Relaxed surfaces of IrTeO6 (R-3)

Miller indices refer to the conventional cell with roughly a = 4.9 Å, c = 13.0 Å. A slab's termination, or an adsorbate's site, needn't be the most stable one. Unless it was free, the lattice is the bulk crystal's, which may come from another functional.

A (02-21) slab (10 Ir, 60 O and 10 Te atoms), relaxed in r2SCAN:
80
Lattice="9.1612 0 0 2.6227 9.4403 0 0 0 24.7617" pbc="T T F"
O 7.341 0.957 5.699
O 5.532 5.947 6.909
O 8.015 8.979 6.962
Ir 6.719 0.611 7.244
O 6.441 5.414 7.535
O 9.604 6.809 7.68
O 8.183 1.886 7.822
O 2.906 7.639 8.04
O 1.483 2.891 8.09
Te 2.808 4.197 8.36
Te 4.205 8.937 8.379
O 5.72 1.597 8.613
O 6.974 6.42 8.642
O 9.788 9.131 9.023
O 8.483 4.27 9.112
Ir 10.434 7.2 9.173
Ir 9.106 2.466 9.308
O 0.655 0.653 9.51
O 1.871 5.364 9.467
O 3.626 3.277 9.768
O 4.933 7.972 9.804
O 6.028 4.342 10.177
O 7.326 9.056 10.185
Te 7.566 5.505 10.29
Te 6.169 0.846 10.353
O 8.948 6.827 10.351
O 7.713 2.029 10.5
O 1.014 2.971 10.837
O 2.299 7.691 10.768
O 3.956 5.626 11.218
O 2.685 0.883 11.278
Ir 4.598 3.838 11.374
O 6.549 6.711 11.436
Ir 5.924 8.508 11.383
O 5.21 2.024 11.475
O 9.463 9.298 11.839
O 8.158 4.559 11.877
O 9.332 0.84 12.307
O 10.637 5.543 12.303
Te 1.669 2.063 12.42
Te 2.939 6.822 12.358
O 3.132 3.342 12.475
O 4.438 8.045 12.471
O 5.611 4.326 12.9
O 6.929 9.028 12.939
O 7.22 2.174 13.341
O 8.559 6.861 13.303
Ir 7.846 0.377 13.395
Ir 9.171 5.047 13.404
O 11.084 8.002 13.5
O 9.813 3.259 13.559
O 3.594 5.914 13.941
O 2.309 1.194 14.01
O 6.056 6.856 14.278
O 4.822 2.058 14.427
Te 7.6 8.039 14.425
Te 6.202 3.381 14.486
O 7.741 4.542 14.601
O 9.065 9.27 14.592
O 8.836 0.914 14.973
O 10.143 5.608 15.01
O 2.738 3.521 15.311
O 3.952 8.232 15.268
Ir 4.664 6.419 15.47
Ir 3.336 1.685 15.605
O 5.287 4.615 15.666
O 6.604 9.194 15.755
O 6.792 2.462 16.136
O 8.05 7.287 16.164
Te 1.799 4.688 16.418
Te 3.026 9.389 16.4
O 1.703 1.245 16.738
O 3.125 5.994 16.687
O 5.586 6.999 16.955
O 4.165 2.075 17.098
O 7.346 3.46 17.231
Ir 7.051 8.273 17.534
O 8.377 9.346 17.815
O 8.253 2.916 17.853
O 6.43 7.926 19.079

A (02-21) slab (10 Ir, 60 O and 10 Te atoms), relaxed in r2SCAN:
80
Lattice="9.1612 0 0 2.6227 9.4403 0 0 0 25.7927" pbc="T T F"
O 9.453 7.095 7.115
O 8.046 2.143 7.351
O 2.807 7.76 7.428
O 1.422 3.012 7.631
Te 4.171 8.975 7.784
O 8.58 4.497 8.535
Ir 9.191 2.588 8.589
Ir 10.39 7.204 8.573
O 9.875 9.167 8.648
O 1.932 5.635 8.792
O 0.655 0.744 8.878
O 5.014 8.039 9.172
O 3.641 3.413 9.283
O 6.057 4.386 9.482
O 7.381 9.139 9.614
O 8.835 6.867 9.7
Te 6.353 0.778 9.937
O 7.662 2.12 9.882
Te 7.579 5.431 9.851
O 2.291 7.764 10.224
O 0.921 2.973 10.284
O 2.679 0.903 10.724
Ir 4.537 3.842 10.703
O 4.024 5.667 10.712
O 5.179 2.007 10.843
Ir 5.965 8.558 10.828
O 6.543 6.728 10.851
O 8.147 4.52 11.361
O 9.454 9.237 11.445
O 10.611 5.606 11.704
O 9.346 0.842 11.791
Te 2.929 6.869 11.77
Te 1.658 2.105 11.858
O 3.084 3.375 11.917
O 4.468 8.044 11.905
O 5.624 4.182 12.295
O 6.923 8.985 12.396
O 7.255 2.157 12.79
O 8.521 6.895 12.766
Ir 7.89 0.372 12.928
Ir 9.181 5.098 12.864
O 9.815 3.312 13.001
O 11.172 8.014 13.025
O 3.61 5.924 13.395
O 2.286 1.287 13.496
O 4.825 2.095 13.874
Te 6.251 3.364 13.933
O 6.064 6.865 13.886
O 7.725 4.627 14
Te 7.603 8.041 14.021
O 9.082 9.304 14.087
O 10.239 5.672 14.346
O 8.923 0.95 14.43
O 2.73 3.462 14.948
O 3.989 8.182 14.941
Ir 4.567 6.352 14.963
Ir 3.373 1.627 15.088
O 5.23 4.566 15.068
O 6.508 9.243 15.079
O 6.989 2.496 15.507
O 8.241 7.146 15.568
Te 0.331 0.038 15.94
O 9.408 3.349 15.909
Te 1.556 4.691 15.854
O 10.858 8.043 16.092
O 3.151 5.771 16.177
O 1.853 1.083 16.309
O 4.268 2.056 16.508
O 5.518 6.87 16.619
O 7.255 4.726 16.913
O 8.601 9.274 16.999
O 9.818 5.742 17.144
Ir 7.88 2.882 17.202
Ir 9.303 7.705 17.218
O 8.491 0.973 17.256
Te 6.361 5.934 18.007
O 6.487 2.458 18.16
O 9.025 3.325 18.44
O 7.725 7.149 18.363
O 10.241 7.814 18.676

A (11-23) slab (10 Ir, 60 O and 10 Te atoms), relaxed in r2SCAN:
80
Lattice="8.4713 0 0 -2.8025 9.9868 0 0 0 24.9942" pbc="T T F"
O 3.839 9.225 6.308
O 6.331 4.951 6.587
O 7.502 1.908 6.816
O -0.143 7.72 6.788
O 4.292 1.633 7.406
Ir 7.065 0.402 7.495
O 7.074 4.884 7.531
O 2.986 6.436 7.512
Te 1.477 3.22 8.329
Te 0.06 8.167 8.494
O 2.754 0.004 8.826
O 5.431 9.757 8.811
O 5.831 0.03 8.938
O 1.442 4.975 8.972
Ir 4.241 1.34 9.148
O 4.346 4.875 9.132
Ir 2.954 6.278 9.235
O 0.034 2.673 9.406
O 1.621 7.754 9.395
O 2.839 2.642 9.469
O 5.674 2.604 9.483
O -1.345 7.464 9.489
O 4.318 7.517 9.605
Te 5.559 4.247 10.473
Te 4.351 9.267 10.456
O 4.139 0.969 11.077
O 2.675 5.951 11.099
O 7.169 1.063 11.155
O 1.417 1.083 11.257
O 5.763 6.014 11.261
O 0.037 6.059 11.326
Ir 0.038 2.422 11.362
O 7.11 3.728 11.517
Ir -1.363 7.334 11.476
O 1.35 3.759 11.615
O -0.065 8.728 11.606
O 5.745 8.722 11.583
O 2.88 8.797 11.557
O 4.23 3.766 11.668
Te 2.843 0.494 12.416
Te 1.428 5.46 12.54
O 0.042 2.188 13.288
O 2.921 2.196 13.34
O 1.534 7.213 13.35
O 5.631 2.225 13.441
O -1.412 7.146 13.398
O 4.196 7.22 13.371
Ir 2.831 8.607 13.479
Ir 4.232 3.532 13.595
O 1.43 9.881 13.631
O 2.854 4.872 13.699
O 4.175 9.927 13.696
O 5.573 4.891 13.802
O 1.595 0.003 13.857
O 0.131 4.985 13.877
Te 7.183 1.708 14.483
Te 5.588 6.674 14.5
O 5.621 8.425 15.35
O 1.43 3.313 15.488
O 7.066 3.349 15.473
O 2.814 8.474 15.466
O 4.234 3.283 15.551
O -0.153 8.187 15.56
Ir -1.487 9.663 15.721
O -0.077 1.079 15.824
Ir 0.028 4.615 15.807
O 2.827 0.979 15.983
O -1.561 5.924 16.016
O 1.515 5.95 16.131
O 4.508 6.186 16.144
Te 1.407 7.775 16.462
Te 2.792 2.734 16.627
O 5.672 1.077 17.406
O -1.518 9.506 17.444
O -0.025 4.321 17.549
Ir 5.673 5.546 17.458
O 5.235 4.042 18.14
O 1.612 8.225 18.166
O 6.419 1.019 18.349
O 6.107 6.71 18.641

A (01-12) slab (4 Ir, 24 O and 4 Te atoms), relaxed in r2SCAN:
32
Lattice="4.8921 0 0 -0.0017 5.1939 0 0 0 28.5195" pbc="T T F"
O 0.604 1.04 7.102
O 3.985 2.862 8.241
O 3.275 0.244 8.394
Ir 0.048 1.159 8.731
Te 2.565 3.775 9.102
O 0.87 4.628 9.229
O 1.628 2.096 9.33
O 4.316 1.346 10.599
O 3.31 3.919 10.789
O 0.976 3.104 11.948
O 1.674 0.485 11.963
Te 0.068 1.467 12.39
Ir 2.525 4.071 12.563
O 3.399 2.427 13.01
O 4.108 5.034 13.016
O 0.792 1.618 14.225
O 1.814 4.199 14.295
O 3.391 0.784 15.504
O 4.1 3.391 15.51
Ir 0.082 1.747 15.957
Te 2.539 4.35 16.13
O 0.934 0.139 16.557
O 1.63 2.713 16.572
O 4.188 1.899 17.731
O 3.183 4.472 17.921
O 0.978 3.722 19.19
O 1.736 1.191 19.29
Te 0.041 2.043 19.418
Ir 2.558 4.659 19.789
O 4.224 0.38 20.126
O 3.512 2.957 20.278
O 2.001 4.779 21.418

A (10-11) slab (12 Ir, 72 O and 12 Te atoms), relaxed in r2SCAN:
96
Lattice="9.7669 0 0 -4.8673 9.1597 0 0 0 26.4331" pbc="T T F"
Te -0.024 2.915 7.382
Te 4.859 2.915 7.382
O 3.262 1.938 7.496
O 8.145 1.938 7.496
O 0.923 6.43 7.678
O 5.806 6.43 7.678
O -0.809 4.472 8.05
O 4.074 4.472 8.05
O -3.147 9.128 8.254
O 1.737 9.128 8.254
O -1.487 6.916 8.811
O 3.397 6.916 8.811
O 0.802 2.319 8.941
O 5.685 2.319 8.941
Ir -0.026 6.013 9.072
Ir 4.858 6.013 9.072
Ir 2.425 1.206 9.21
Ir 7.308 1.206 9.21
O 4.056 0.31 9.574
O 8.939 0.31 9.574
O 1.535 4.868 9.613
O 6.418 4.868 9.613
O 3.054 2.727 10.106
O 7.937 2.727 10.106
O 0.767 7.385 10.185
O 5.65 7.385 10.185
O -0.818 5.198 10.707
O 4.065 5.198 10.707
O 1.653 0.59 10.851
O 6.537 0.59 10.851
Te 2.459 4.296 11.153
Te 7.343 4.296 11.153
Te 0.021 8.817 11.223
Te 4.905 8.817 11.223
O -1.556 7.783 11.622
O 3.327 7.783 11.622
O 0.923 3.206 11.654
O 5.806 3.206 11.654
O 4.174 1.152 12.198
O 9.057 1.152 12.198
O 1.744 5.724 12.231
O 6.627 5.724 12.231
O -1.542 3.608 12.742
O 3.342 3.608 12.742
O -3.998 8.191 12.825
O 0.886 8.191 12.825
Ir 0.014 2.608 13.217
Ir 4.897 2.608 13.217
Ir -2.42 7.188 13.217
Ir 2.464 7.188 13.217
O -0.842 6.185 13.609
O 4.041 6.185 13.609
O 1.569 1.609 13.692
O 6.452 1.609 13.692
O 0.737 4.065 14.236
O 5.621 4.065 14.236
O -1.7 8.652 14.202
O 3.184 8.652 14.202
O -0.895 2.011 14.779
O 3.988 2.011 14.779
O -3.283 6.594 14.811
O 1.6 6.594 14.811
Te 0.022 5.559 15.21
Te 4.906 5.559 15.21
Te 2.452 0.921 15.28
Te 7.335 0.921 15.28
O -1.626 4.627 15.582
O 3.258 4.627 15.582
O 0.846 0.019 15.726
O 5.729 0.019 15.726
O -0.723 6.992 16.248
O 4.16 6.992 16.248
O 1.857 2.49 16.327
O 6.74 2.49 16.327
O 3.376 0.349 16.82
O 8.26 0.349 16.82
O 0.855 4.907 16.859
O 5.738 4.907 16.859
Ir 2.486 4.011 17.223
Ir 7.37 4.011 17.223
Ir 0.069 8.364 17.361
Ir 4.953 8.364 17.361
O -0.774 2.898 17.492
O 4.109 2.898 17.492
O -3.353 7.461 17.622
O 1.53 7.461 17.622
O -1.693 5.249 18.179
O 3.19 5.249 18.179
O 0.837 0.745 18.383
O 5.72 0.745 18.383
O -0.879 7.947 18.755
O 4.004 7.947 18.755
O 1.649 3.279 18.937
O 6.532 3.279 18.937
Te 0.052 2.302 19.051
Te 4.935 2.302 19.051
